Relaxed point defects in TeSe4Mg5 (I4/m)

Each is one defect in a periodic cell, named by the atoms that it adds and removes. Nearby atoms may have rearranged, and its site needn't be the most stable one. Unless it was free, the lattice is the bulk crystal's, which may come from another functional.

One Se vacancy (Mg25Se19Te5, charge +1, atomic moments summing to 0.2 μB), relaxed in r2SCAN+rVV10:
49
Lattice="0 8.7769 -5.5701 8.7769 0 -5.5701 -4.3885 -4.3885 -8.3552" pbc="T T T"
Se 1.74 3.494 -16.708
Mg 4.386 4.384 -16.713
Mg 3.343 -1.655 -13.921
Se 2.674 0.888 -13.925
Mg 5.324 1.614 -13.934
Se -0.888 2.615 -13.933
Mg 1.644 3.455 -13.932
Te 4.394 4.388 -13.926
Mg -2.761 -0.922 -11.326
Se 3.499 -1.72 -11.163
Mg 2.752 0.931 -11.163
Se 5.298 1.711 -11.158
Se 1.728 3.479 -11.156
Se -1.751 5.318 -11.17
Mg 0.927 -2.753 -11.133
Te -0.044 -0.015 -11.116
Se -3.483 1.718 -11.137
Mg -0.94 2.759 -11.143
Mg 4.378 4.38 -11.14
Se 7.049 5.298 -11.14
Mg 0.925 6.022 -11.144
Se 3.47 7.047 -11.135
Mg 6.021 7.841 -11.104
Mg 5.996 -0.934 -10.96
Te -4.354 -4.32 -8.35
Mg -1.585 -3.589 -8.352
Se 0.868 -2.629 -8.361
Mg 0.182 0.077 -8.368
Se 2.689 0.913 -8.374
Mg 5.348 1.653 -8.354
Se -0.903 2.637 -8.381
Mg 1.643 3.487 -8.404
Te 4.405 4.388 -8.361
Mg 7.147 5.32 -8.362
Se 0.896 6.144 -8.369
Mg 3.458 7.141 -8.37
Mg 3.459 -1.634 -8.338
Se 6.135 -0.893 -8.303
Se 7.911 2.654 -8.326
Mg -1.625 5.317 -8.347
Te -0.063 -0.009 -5.617
Mg 2.73 0.912 -5.576
Se 5.263 1.736 -5.561
Mg -0.95 2.758 -5.595
Se 1.723 3.479 -5.631
Mg 4.383 4.363 -5.573
Mg 0.918 6.038 -5.595
Mg 0.019 0.001 -2.793
Se 2.634 0.925 -2.77

One interstitial Se atom (Mg25Se21Te5, charge -2), relaxed in r2SCAN+rVV10:
51
Lattice="0 8.7769 -5.5701 8.7769 0 -5.5701 -4.3885 -4.3885 -8.3552" pbc="T T T"
Mg 4.374 4.357 -16.718
Se 1.716 3.553 -16.58
Mg 5.317 1.579 -13.962
Mg 3.499 -1.771 -13.883
Mg 0.133 -0.148 -13.869
Se 2.691 0.863 -13.909
Se -0.808 2.631 -13.913
Mg 1.726 3.477 -13.907
Te 4.509 4.387 -13.901
Mg -1.003 2.667 -11.29
Mg 0.925 6.214 -11.28
Mg 0.958 -2.745 -11.177
Se -3.616 1.683 -11.192
Se 5.224 1.722 -11.157
Se 1.697 3.54 -11.183
Se -1.739 5.283 -11.225
Se 3.476 7.178 -11.25
Mg 6.046 7.8 -11.191
Se 3.559 -1.778 -11.136
Mg 6.077 -0.899 -11.149
Te 0.222 -0.064 -11.146
Mg 2.773 0.954 -11.068
Mg 4.167 4.442 -11.058
Mg -2.661 -0.917 -10.994
Se 6.456 5.36 -10.652
Se -1.041 2.187 -8.838
Se 0.999 6.653 -8.825
Mg -1.514 5.578 -8.622
Mg 1.452 3.177 -8.512
Mg -1.631 -3.549 -8.38
Mg 3.523 -1.666 -8.38
Se 6.131 -0.847 -8.411
Mg 0.004 -0.104 -8.408
Mg 3.477 7.155 -8.432
Se 0.92 -2.639 -8.333
Se -2.715 -1.028 -8.343
Se 2.718 0.861 -8.335
Mg 5.292 1.69 -8.338
Se 7.847 2.665 -8.289
Te 4.076 4.332 -8.215
Mg 6.98 5.344 -8.21
Se -0.062 4.432 -6.977
Te -0.1 0.33 -5.709
Se 5.422 1.616 -5.586
Te 0.035 8.583 -5.607
Mg 2.759 0.934 -5.507
Mg -1.214 2.944 -5.36
Mg 1.204 5.887 -5.423
Se 2.169 3.36 -5.106
Mg 0.064 0.18 -2.877
Se 2.765 0.917 -2.671

One interstitial Se atom (Mg25Se21Te5, charge -1, atomic moments summing to 0.6 μB), relaxed in r2SCAN+rVV10:
51
Lattice="0 8.7769 -5.5701 8.7769 0 -5.5701 -4.3885 -4.3885 -8.3552" pbc="T T T"
Mg 4.388 4.377 -16.715
Se 1.756 3.503 -16.634
Mg 3.439 -1.751 -13.913
Se 2.625 0.844 -13.89
Mg 5.265 1.526 -13.856
Se -0.888 2.615 -13.866
Mg 1.625 3.394 -13.902
Te 4.365 4.322 -13.892
Mg 0.958 6.098 -11.339
Se 3.571 7.098 -11.29
Mg 0.962 -2.729 -11.169
Se 1.707 3.523 -11.155
Se -1.733 5.282 -11.176
Mg 6.077 7.756 -11.176
Se 3.52 -1.787 -11.122
Mg 6.055 -0.893 -11.128
Te 0.105 0.013 -11.128
Mg 2.774 0.922 -11.106
Se 5.247 1.725 -11.12
Mg -0.963 2.719 -11.135
Mg -2.729 -0.964 -10.992
Se -3.559 1.703 -11.046
Mg 4.295 4.399 -11.043
Se 6.733 5.221 -10.795
Se 1.203 6.897 -8.976
Mg -1.87 5.394 -8.571
Se -1.039 2.315 -8.535
Mg 1.57 3.138 -8.518
Mg -1.65 -3.549 -8.375
Se 0.901 -2.671 -8.361
Mg 3.511 -1.671 -8.377
Se 6.157 -0.882 -8.398
Mg -0.076 -0.131 -8.38
Mg 5.305 1.679 -8.354
Se -2.727 -1.03 -8.305
Se 2.703 0.836 -8.339
Se 7.829 2.66 -8.258
Mg 3.609 7.204 -8.308
Te 4.17 4.363 -8.237
Mg 7.017 5.271 -8.242
Se 0.296 5.005 -7.443
Mg -0.859 2.963 -5.838
Te -0.087 0.232 -5.664
Se 5.331 1.647 -5.56
Te 0.022 8.614 -5.587
Mg 2.749 0.861 -5.456
Mg 4.354 4.231 -5.509
Se 1.87 3.339 -5.195
Mg 1.055 5.919 -5.245
Mg -0.065 0.22 -2.828
Se 2.796 0.981 -2.674

One interstitial Te atom (Mg25Se20Te6, charge -2), relaxed in r2SCAN+rVV10:
51
Lattice="0 8.7769 -5.5701 8.7769 0 -5.5701 -4.3885 -4.3885 -8.3552" pbc="T T T"
Mg 4.359 4.349 -16.722
Se 1.71 3.556 -16.577
Mg 3.501 -1.788 -13.858
Mg 0.151 -0.16 -13.864
Se 2.696 0.855 -13.9
Mg 5.324 1.58 -13.95
Se -0.774 2.646 -13.912
Mg 1.75 3.483 -13.923
Te 4.515 4.387 -13.899
Mg -0.971 2.681 -11.289
Se -1.746 5.28 -11.27
Mg 0.922 6.236 -11.297
Se 3.476 7.187 -11.262
Mg 0.956 -2.745 -11.177
Mg 6.073 -0.877 -11.174
Se 5.188 1.716 -11.16
Se 1.704 3.545 -11.217
Mg 6.05 7.797 -11.206
Se 3.567 -1.787 -11.131
Te 0.233 -0.068 -11.146
Mg 2.77 0.913 -11.08
Se -3.633 1.69 -11.145
Mg 4.15 4.47 -11.057
Mg -2.656 -0.908 -10.98
Se 6.424 5.371 -10.619
Se -1.039 2.137 -8.864
Se 1.008 6.682 -8.855
Mg -1.581 5.671 -8.739
Mg 1.516 3.086 -8.636
Mg -1.632 -3.551 -8.4
Mg 3.528 -1.683 -8.383
Se 6.119 -0.804 -8.424
Mg 0.002 -0.13 -8.409
Mg 3.479 7.155 -8.44
Se 0.924 -2.64 -8.34
Se -2.72 -1.034 -8.343
Se 2.729 0.828 -8.336
Mg 5.269 1.704 -8.307
Se 7.848 2.661 -8.246
Te 4.076 4.33 -8.199
Mg 6.966 5.346 -8.192
Te -0.064 4.426 -6.98
Te -0.103 0.335 -5.72
Se 5.423 1.605 -5.577
Te 0.029 8.584 -5.611
Mg 2.75 0.936 -5.5
Mg 1.283 5.956 -5.304
Mg -1.312 2.882 -5.24
Se 2.201 3.359 -5.076
Mg 0.073 0.191 -2.879
Se 2.769 0.917 -2.668

One interstitial Mg atom (Mg26Se20Te5, charge +2), loosely relaxed in r2SCAN+rVV10:
51
Lattice="0 8.7769 -5.5701 8.7769 0 -5.5701 -4.3885 -4.3885 -8.3552" pbc="T T T"
Se 1.756 3.52 -16.705
Mg 4.372 4.429 -16.726
Mg 5.293 1.635 -13.991
Se -0.91 2.642 -13.956
Mg 3.432 -1.65 -13.93
Se 2.669 0.906 -13.912
Mg 1.628 3.397 -13.938
Te 4.421 4.418 -13.928
Mg 5.827 -0.738 -11.501
Mg 1.156 5.933 -11.427
Se -1.737 5.284 -11.297
Mg 0.964 -2.717 -11.219
Se 3.487 -1.724 -11.173
Mg -2.736 -0.809 -11.208
Te 0.007 0.019 -11.173
Se 5.28 1.783 -11.15
Se 1.735 3.457 -11.16
Mg 2.74 0.939 -11.139
Se -3.488 1.804 -11.144
Mg -0.926 2.74 -11.147
Mg 4.348 4.409 -11.114
Se 3.487 7.056 -11.113
Mg 6.036 7.864 -11.108
Se 7.015 5.283 -10.948
Mg -1.024 6.881 -9.601
Se -2.645 -0.917 -8.468
Mg -1.613 -3.485 -8.442
Se 0.938 -2.656 -8.434
Mg 3.472 -1.624 -8.408
Mg 0.025 -0.101 -8.405
Mg 5.29 1.695 -8.374
Mg 1.636 3.377 -8.37
Se 6.034 -0.827 -8.271
Se 2.631 0.886 -8.349
Se -0.879 2.471 -8.326
Se 7.856 2.76 -8.331
Te 4.339 4.401 -8.34
Se 0.808 5.956 -8.277
Mg 3.484 7.151 -8.349
Mg 7.116 5.392 -8.241
Mg -1.657 4.793 -7.809
Mg 2.813 0.954 -5.603
Se 5.3 1.757 -5.59
Se 1.704 3.46 -5.556
Mg 4.377 4.385 -5.581
Te 0.001 8.754 -5.595
Te -0.001 -0.01 -5.542
Mg 0.941 6.024 -5.509
Mg -0.934 2.739 -5.449
Se 2.714 0.924 -2.822
Mg 0.193 0.489 -2.682

Se in place of one Mg atom (Mg24Se21Te5, charge +2), loosely relaxed in r2SCAN+rVV10:
50
Lattice="0 8.7769 -5.5701 8.7769 0 -5.5701 -4.3885 -4.3885 -8.3552" pbc="T T T"
Se 1.862 3.474 -16.716
Se 4.359 4.393 -16.712
Mg 3.425 -1.622 -13.964
Mg 0.005 -0.008 -13.914
Se 2.665 0.91 -13.901
Mg 5.339 1.625 -13.896
Se -0.895 2.662 -13.945
Mg 1.607 3.46 -13.908
Te 4.362 4.396 -13.917
Mg 5.995 -0.878 -11.16
Se 5.256 1.757 -11.151
Mg 1.023 6.1 -11.163
Mg 6.027 7.86 -11.188
Mg 0.863 -2.775 -11.149
Se 3.43 -1.854 -11.137
Mg -2.729 -1.073 -11.138
Te -0.001 0 -11.144
Mg 2.703 1.106 -11.141
Se -3.45 1.837 -11.149
Mg -0.896 2.786 -11.132
Se 1.728 3.569 -11.136
Se -1.847 5.318 -11.138
Se 7.016 5.282 -11.135
Se 3.528 7.042 -11.124
Mg 4.414 4.418 -11.046
Mg -1.626 -3.454 -8.362
Se -2.681 -0.907 -8.374
Se 6.118 -0.886 -8.367
Mg -0.027 0.009 -8.371
Se 2.652 0.91 -8.385
Se -0.899 2.66 -8.363
Se 0.828 6.133 -8.363
Se 0.883 -2.654 -8.348
Mg 3.425 -1.614 -8.321
Mg 5.298 1.642 -8.343
Se 7.885 2.634 -8.349
Mg 1.626 3.457 -8.318
Te 4.387 4.429 -8.313
Mg -1.666 5.307 -8.326
Mg 7.16 5.263 -8.339
Mg 3.287 7.066 -8.34
Te -0.016 -0.007 -5.613
Mg 2.748 0.939 -5.605
Se 5.279 1.731 -5.561
Mg -0.937 2.761 -5.589
Mg 0.938 6.009 -5.593
Se 1.716 3.487 -5.547
Mg -0.06 -0.014 -2.875
Se 2.643 0.829 -2.786
Te 0.001 -0.002 -0.003

Se in place of one Mg atom (Mg24Se21Te5, charge -2), loosely relaxed in r2SCAN+rVV10:
50
Lattice="0 8.7769 -5.5701 8.7769 0 -5.5701 -4.3885 -4.3885 -8.3552" pbc="T T T"
Mg 4.409 4.41 -16.718
Se 1.744 3.542 -16.624
Mg 3.375 -1.666 -13.972
Se -0.916 2.588 -13.973
Te 4.378 -4.355 -13.929
Se 2.567 0.893 -13.919
Mg 5.241 1.669 -13.936
Mg 1.608 3.294 -13.9
Te 4.522 4.325 -13.899
Se 1.588 5.792 -13.316
Mg 0.791 -2.723 -11.281
Mg 5.983 -1 -11.281
Mg -0.972 2.838 -11.264
Te -0.088 0.124 -11.221
Se -3.542 1.75 -11.187
Se 3.401 -1.752 -11.086
Mg -2.805 -0.964 -11.134
Mg 2.711 0.882 -11.107
Se 5.244 1.702 -11.118
Mg 4.345 4.393 -11.135
Se 7.037 5.267 -11.134
Mg 6.115 7.873 -11.1
Se 1.757 3.378 -10.978
Se -1.752 5.295 -11.007
Se 3.637 7.05 -11.015
Mg 0.863 5.971 -10.879
Se -0.296 -2.576 -8.944
Mg 3.654 -1.596 -8.356
Se 6.151 -0.878 -8.373
Se -2.95 -0.758 -8.405
Mg -0.311 -0.016 -8.445
Mg 5.272 1.645 -8.392
Se 7.809 2.665 -8.413
Te 4.371 4.396 -8.368
Mg -1.616 5.292 -8.357
Mg 7.101 5.339 -8.378
Se 2.64 0.819 -8.339
Se -0.887 2.602 -8.34
Mg 1.63 3.387 -8.309
Se 0.898 6.124 -8.297
Mg 3.453 7.263 -8.282
Te -0.084 -0.081 -5.673
Mg 2.688 0.865 -5.68
Se 5.241 1.781 -5.597
Mg -0.964 2.714 -5.598
Se 1.666 3.487 -5.604
Mg 4.269 4.455 -5.612
Mg 0.922 6.067 -5.545
Se 2.451 0.9 -3.125
Mg -0.02 0.037 -2.813

Se in place of one Mg atom (Mg24Se21Te5, charge -4), relaxed in r2SCAN+rVV10:
50
Lattice="0 8.7769 -5.5701 8.7769 0 -5.5701 -4.3885 -4.3885 -8.3552" pbc="T T T"
Mg 4.478 4.515 -16.738
Se 1.758 3.566 -16.58
Se -1.036 4.972 -14.45
Mg 3.365 -1.637 -13.883
Se 2.571 0.938 -13.88
Mg 5.338 1.754 -13.936
Te 4.46 4.378 -13.935
Mg 1.202 3.699 -13.838
Se -0.887 2.019 -13.633
Mg -2.759 -0.931 -11.225
Mg 5.99 -0.941 -11.223
Mg 2.731 0.923 -11.192
Se 5.279 1.811 -11.171
Mg 4.388 4.467 -11.153
Se 3.504 -1.696 -11.146
Se -3.561 1.758 -11.145
Mg -0.983 2.78 -11.093
Se 1.73 3.511 -11.138
Se 7.054 5.327 -11.124
Mg 1.041 6.106 -11.106
Se 3.664 7.101 -11.078
Se -1.684 5.344 -11.015
Mg 6.09 7.9 -10.955
Te 0.001 -0.114 -10.834
Mg 0.615 -2.881 -10.665
Se 2.865 1.05 -8.495
Se 7.851 2.718 -8.456
Se 6.291 -0.783 -8.447
Se -3 -0.738 -8.438
Mg 5.363 1.796 -8.392
Se -0.854 2.789 -8.396
Mg 1.659 3.497 -8.389
Te 4.362 4.562 -8.352
Mg -1.608 5.345 -8.376
Se 0.965 6.251 -8.379
Mg -0.589 -1.375 -8.31
Mg 3.853 -1.427 -8.292
Mg 7.089 5.374 -8.278
Se 1.661 -2.469 -8.12
Mg 3.364 7.478 -7.915
Mg 2.677 0.887 -5.955
Te -0.109 -0.004 -5.852
Se 5.31 1.737 -5.659
Mg -0.953 2.766 -5.678
Se 1.604 3.505 -5.696
Te 8.706 0.003 -5.609
Mg 0.92 6.068 -5.56
Mg 4.41 4.108 -5.416
Se 2.456 0.998 -3.487
Mg 0.076 0.088 -2.918

Se in place of one Mg atom (Mg24Se21Te5, charge +1, atomic moments summing to 0.6 μB), loosely relaxed in r2SCAN+rVV10:
50
Lattice="0 8.7769 -5.5701 8.7769 0 -5.5701 -4.3885 -4.3885 -8.3552" pbc="T T T"
Se 1.868 3.485 -16.712
Se 4.362 4.394 -16.723
Mg 3.442 -1.659 -13.971
Se -0.879 2.66 -13.956
Mg 0.009 -0.002 -13.91
Se 2.664 0.883 -13.902
Mg 5.316 1.663 -13.882
Mg 1.643 3.461 -13.903
Te 4.36 4.391 -13.732
Mg 0.881 -2.771 -11.158
Mg 5.985 -0.895 -11.15
Mg 1.048 6.084 -11.156
Mg 6.064 7.868 -11.19
Se 3.434 -1.869 -11.136
Mg -2.728 -1.066 -11.139
Te -0.007 0.002 -11.142
Mg 2.704 1.087 -11.143
Se 5.262 1.714 -11.115
Se -3.452 1.862 -11.143
Mg -0.907 2.781 -11.126
Se 1.677 3.536 -11.122
Se -1.869 5.304 -11.139
Se 7.061 5.302 -11.115
Se 3.533 7.088 -11.087
Mg 4.427 4.428 -11.025
Mg -1.666 -3.456 -8.372
Se -2.682 -0.879 -8.378
Se 6.08 -0.906 -8.382
Mg -0.031 0.008 -8.37
Se 2.644 0.9 -8.381
Se 7.881 2.678 -8.382
Se 0.828 6.086 -8.403
Se 0.86 -2.653 -8.331
Mg 3.431 -1.651 -8.316
Mg 5.305 1.632 -8.345
Se -0.91 2.653 -8.348
Mg 1.615 3.451 -8.332
Te 4.382 4.424 -8.311
Mg -1.698 5.304 -8.315
Mg 7.163 5.285 -8.349
Mg 3.288 7.085 -8.341
Te -0.016 -0.019 -5.609
Mg 2.751 0.946 -5.593
Se 5.278 1.742 -5.582
Mg -0.941 2.767 -5.586
Mg 0.932 6.049 -5.603
Se 1.725 3.5 -5.549
Mg -0.066 -0.029 -2.897
Se 2.692 0.862 -2.804
Te 0.006 0.004 -0.204

Se in place of one Mg atom (Mg24Se21Te5, charge -1, atomic moments summing to 0.6 μB), loosely relaxed in r2SCAN+rVV10:
50
Lattice="0 8.7769 -5.5701 8.7769 0 -5.5701 -4.3885 -4.3885 -8.3552" pbc="T T T"
Se 1.75 3.473 -16.66
Mg 4.455 4.388 -16.713
Mg 3.503 -1.636 -13.959
Te 4.38 -4.364 -13.903
Se 2.618 0.88 -13.898
Mg 5.292 1.653 -13.923
Se -0.863 2.505 -13.906
Mg 1.597 3.438 -13.87
Te 4.349 4.356 -13.911
Mg 1.078 -2.746 -11.372
Mg 6.037 -0.997 -11.261
Se -3.517 1.732 -11.156
Mg -0.968 2.794 -11.182
Se 7.023 5.272 -11.151
Se 3.479 -1.721 -11.108
Mg -2.808 -0.949 -11.124
Te -0.033 -0.027 -11.107
Mg 2.725 0.941 -11.146
Se 5.26 1.731 -11.131
Se 1.711 3.458 -11.091
Mg 4.365 4.397 -11.137
Se 3.565 7.048 -11.083
Mg 6.098 7.844 -11.119
Se -1.762 5.289 -10.987
Mg 0.833 5.999 -10.884
Se -0.529 -3.174 -9.399
Mg 3.582 -1.586 -8.356
Se 6.106 -0.879 -8.364
Se -2.73 -0.8 -8.384
Se 2.65 0.929 -8.36
Mg 5.288 1.667 -8.415
Se 7.797 2.702 -8.353
Te 4.35 4.399 -8.364
Mg -0.096 0.013 -8.319
Se -0.904 2.637 -8.342
Mg 1.607 3.46 -8.31
Mg -1.673 5.284 -8.345
Mg 7.104 5.329 -8.345
Se 0.872 6.113 -8.281
Mg 3.44 7.169 -8.308
Se 1.206 -2.496 -7.839
Mg 2.721 0.903 -5.694
Te -0.089 0.03 -5.56
Se 5.261 1.764 -5.608
Mg -0.953 2.756 -5.568
Se 1.7 3.503 -5.567
Mg 4.367 4.368 -5.566
Mg 0.93 6.07 -5.528
Se 2.302 0.818 -3.098
Mg -0.149 -0.005 -2.734

Se in place of one Mg atom (Mg24Se21Te5, charge -3, atomic moments summing to 0.6 μB), loosely relaxed in r2SCAN+rVV10:
50
Lattice="0 8.7769 -5.5701 8.7769 0 -5.5701 -4.3885 -4.3885 -8.3552" pbc="T T T"
Mg 4.513 4.448 -16.739
Se 1.937 3.497 -16.633
Mg 3.353 -1.645 -13.96
Mg 5.358 1.736 -13.903
Mg 1.496 3.493 -13.891
Te 4.484 4.392 -13.892
Se 2.579 0.943 -13.832
Mg -0.032 -0.131 -13.71
Se -0.831 2.266 -13.617
Mg 6.002 -0.933 -11.222
Mg -2.848 -0.808 -11.182
Se 3.502 -1.708 -11.093
Mg 2.73 0.96 -11.12
Se -3.503 1.768 -11.129
Se 5.284 1.793 -11.139
Mg -0.907 2.782 -11.055
Mg 4.403 4.457 -11.088
Se -1.698 5.35 -11.091
Se 7.05 5.324 -11.122
Mg 1.052 -2.768 -11.019
Se 1.786 3.496 -11.035
Mg 1.001 6.088 -11
Mg 6.154 7.876 -11.017
Se 3.638 7.137 -10.932
Te -0.004 -0.082 -10.814
Se -0.884 -3.702 -9.619
Mg -0.605 -1.418 -8.38
Se -3.001 -0.773 -8.406
Se 6.153 -0.839 -8.366
Se 2.843 1 -8.382
Mg 5.307 1.752 -8.409
Se -0.895 2.808 -8.373
Se 7.709 2.758 -8.396
Mg -1.604 5.331 -8.401
Se 0.927 6.261 -8.35
Mg 3.66 -1.51 -8.334
Mg 1.63 3.479 -8.346
Te 4.361 4.514 -8.27
Mg 7.119 5.367 -8.317
Mg 3.466 7.294 -8.201
Se 1.499 -2.674 -7.96
Te -0.132 -0.014 -5.909
Mg 2.704 0.907 -5.832
Se 1.639 3.593 -5.676
Mg -0.925 2.768 -5.644
Mg 0.965 6.135 -5.556
Se 5.261 1.771 -5.448
Se 2.006 1.147 -3.446
Mg -0.155 -0.001 -2.914
Te 0.003 0.045 -0.046

Te in place of one Mg atom (Mg24Se20Te6, charge +1, atomic moments summing to 0.6 μB), relaxed in r2SCAN+rVV10:
50
Lattice="0 8.7769 -5.5701 8.7769 0 -5.5701 -4.3885 -4.3885 -8.3552" pbc="T T T"
Se 1.771 3.455 -16.712
Te 4.39 4.386 -16.713
Mg 3.457 -1.648 -13.992
Mg 0.019 -0.004 -13.897
Se 2.674 0.893 -13.921
Mg 5.326 1.644 -13.867
Se -0.884 2.657 -13.937
Mg 1.644 3.453 -13.893
Te 4.374 4.386 -13.682
Mg 0.881 -2.767 -11.165
Mg 6.007 -0.882 -11.156
Mg 1.065 6.066 -11.167
Mg 6.063 7.859 -11.203
Se 3.418 -1.775 -11.149
Mg -2.728 -1.066 -11.146
Te 0.001 -0.002 -11.144
Mg 2.733 1.062 -11.143
Se 5.292 1.715 -11.109
Se -3.413 1.771 -11.14
Mg -0.875 2.764 -11.124
Se 1.698 3.512 -11.12
Se -1.768 5.317 -11.146
Se 7.09 5.309 -11.104
Se 3.53 7.086 -11.096
Mg 4.454 4.427 -10.986
Mg -1.638 -3.457 -8.396
Se 0.89 -2.661 -8.352
Se -2.668 -0.897 -8.367
Se 6.082 -0.924 -8.4
Mg -0.013 0.001 -8.39
Se 2.654 0.896 -8.375
Se -0.911 2.649 -8.353
Se 7.879 2.669 -8.395
Se 0.865 6.076 -8.408
Mg 3.439 -1.646 -8.317
Mg 5.316 1.617 -8.346
Mg 1.622 3.435 -8.337
Te 4.387 4.4 -8.29
Mg -1.668 5.303 -8.3
Mg 7.164 5.267 -8.347
Mg 3.331 7.095 -8.337
Te 0.008 -0.017 -5.642
Mg 2.773 0.95 -5.597
Se 5.305 1.736 -5.58
Mg -0.921 2.767 -5.588
Se 1.74 3.489 -5.559
Mg 0.956 6.032 -5.617
Mg -0.058 -0.042 -2.945
Se 2.696 0.872 -2.813
Te 0.018 -0.001 -0.249

Mg in place of one Se atom (Mg26Se19Te5, charge +2), loosely relaxed in r2SCAN+rVV10:
50
Lattice="0 8.7769 -5.5701 8.7769 0 -5.5701 -4.3885 -4.3885 -8.3552" pbc="T T T"
Se 1.723 3.506 -16.696
Mg 4.356 4.404 -16.713
Mg 3.296 -1.652 -13.905
Se 2.665 0.882 -13.917
Mg 5.259 1.713 -13.94
Se -0.853 2.435 -13.925
Mg 1.658 3.43 -13.931
Te 4.369 4.442 -13.926
Mg -1.514 4.805 -13.918
Mg -2.813 -0.869 -11.466
Mg 2.748 0.951 -11.177
Se 5.291 1.73 -11.166
Se 1.704 3.483 -11.167
Se -1.781 5.343 -11.213
Mg 0.906 -2.752 -11.109
Se 3.463 -1.702 -11.137
Te -0.084 -0.027 -11.055
Se -3.501 1.743 -11.146
Mg -0.958 2.753 -11.122
Mg 4.36 4.376 -11.142
Se 7.043 5.31 -11.131
Mg 0.9 6.026 -11.148
Se 3.439 7.057 -11.141
Mg 6.006 7.826 -11.075
Mg 5.928 -0.891 -10.806
Se 0.753 -2.609 -8.351
Mg 0.39 0.332 -8.362
Se 2.793 0.958 -8.38
Se -0.919 2.695 -8.394
Mg 1.65 3.563 -8.434
Te 4.415 4.394 -8.375
Mg 7.131 5.34 -8.361
Se 0.883 6.182 -8.385
Mg 3.455 7.123 -8.4
Te -4.333 -4.3 -8.348
Mg 3.44 -1.619 -8.317
Mg -2.219 -1.166 -8.331
Mg 5.395 1.689 -8.35
Se 7.907 2.669 -8.327
Mg -1.633 5.355 -8.33
Se 6.151 -0.876 -8.248
Te -0.106 -0.006 -5.662
Se 1.714 3.448 -5.682
Mg 2.73 0.902 -5.56
Mg -0.974 2.771 -5.607
Mg 4.409 4.269 -5.569
Mg 0.889 6.019 -5.614
Se 5.262 1.724 -5.53
Mg 0.012 0.029 -2.801
Se 2.612 0.928 -2.743

Mg in place of one Se atom (Mg26Se19Te5, charge +4), loosely relaxed in r2SCAN+rVV10:
50
Lattice="0 8.7769 -5.5701 8.7769 0 -5.5701 -4.3885 -4.3885 -8.3552" pbc="T T T"
Se 1.79 3.51 -16.781
Mg 4.345 4.479 -16.732
Se -0.81 2.355 -13.954
Mg 1.657 3.393 -13.998
Mg 3.209 -1.631 -13.892
Se 2.732 0.887 -13.897
Mg 5.206 1.967 -13.908
Te 4.261 4.538 -13.907
Mg -1.245 4.582 -13.071
Mg 0.961 -2.823 -11.241
Mg 2.797 1.011 -11.169
Se 5.307 1.749 -11.187
Se -3.517 1.873 -11.16
Se 1.583 3.448 -11.157
Mg 4.327 4.386 -11.156
Se 3.377 7.013 -11.199
Se 3.434 -1.639 -11.113
Se 7.109 5.398 -11.108
Mg 5.863 7.773 -11.086
Mg 0.897 6.068 -11.015
Te -0.311 -0.152 -10.942
Mg 5.941 -0.912 -10.762
Mg -0.976 2.637 -10.816
Se -1.795 5.305 -10.804
Mg -1.658 -2.201 -9.467
Mg 1.633 3.614 -8.474
Te -3.857 -3.867 -8.384
Se 0.627 -2.72 -8.375
Se 2.741 0.972 -8.426
Mg 5.397 1.728 -8.382
Te 4.424 4.406 -8.412
Mg 7.117 5.36 -8.354
Mg 3.455 7.115 -8.372
Mg 3.507 -1.535 -8.318
Mg 0.315 0.357 -8.28
Se -0.971 2.657 -8.252
Se 7.964 2.73 -8.332
Se 0.888 6.215 -8.326
Se 6.207 -0.796 -8.175
Mg -1.636 5.369 -8.174
Se 1.704 3.466 -5.809
Te -0.187 -0.068 -5.677
Mg 2.687 0.904 -5.725
Mg 0.947 6.096 -5.683
Se 5.277 1.715 -5.592
Mg 4.348 4.218 -5.604
Mg -0.977 2.767 -5.543
Mg 1.405 3.781 -3.39
Se 2.645 0.816 -3.136
Mg 0.048 0.038 -2.829

Mg in place of one Se atom (Mg26Se19Te5, charge +3, atomic moments summing to 0.3 μB), loosely relaxed in r2SCAN+rVV10:
50
Lattice="0 8.7769 -5.5701 8.7769 0 -5.5701 -4.3885 -4.3885 -8.3552" pbc="T T T"
Se 1.701 3.491 -16.698
Mg 4.339 4.393 -16.72
Mg -1.623 4.659 -14.191
Te 4.398 -4.34 -13.925
Mg 3.292 -1.697 -13.903
Se 2.703 0.853 -13.91
Mg 5.25 1.797 -13.945
Se -0.861 2.362 -13.9
Mg 1.639 3.386 -13.921
Te 4.346 4.48 -13.943
Mg -2.789 -0.906 -11.417
Se -1.816 5.432 -11.345
Se 3.433 -1.711 -11.151
Mg 2.746 0.939 -11.184
Se 5.308 1.719 -11.215
Mg -0.969 2.77 -11.19
Mg 4.348 4.36 -11.156
Se 3.421 7.03 -11.187
Mg 0.894 -2.772 -11.125
Se -3.492 1.724 -11.104
Se 1.697 3.453 -11.143
Se 7.033 5.32 -11.106
Mg 0.911 5.983 -11.14
Mg 5.982 7.819 -11.058
Te -0.113 -0.064 -10.961
Mg 5.823 -0.867 -10.725
Mg 3.461 7.093 -8.49
Se 0.726 -2.773 -8.376
Mg 0.396 0.772 -8.42
Se 2.836 0.956 -8.392
Se -0.971 2.877 -8.44
Mg 1.672 3.699 -8.419
Te 4.422 4.395 -8.378
Se 0.858 6.229 -8.408
Mg 3.33 -1.633 -8.35
Mg 5.405 1.721 -8.334
Se 7.922 2.666 -8.317
Mg 7.132 5.361 -8.345
Se 6.138 -0.845 -8.234
Mg -1.671 5.45 -8.24
Mg -1.475 -1.458 -7.739
Te -0.122 0.022 -5.771
Se 1.693 3.427 -5.677
Mg 2.752 0.881 -5.623
Mg -0.985 2.81 -5.579
Mg 0.883 5.99 -5.58
Se 5.247 1.723 -5.521
Mg 4.395 4.241 -5.548
Mg -0.032 0.044 -2.812
Se 2.582 0.878 -2.845
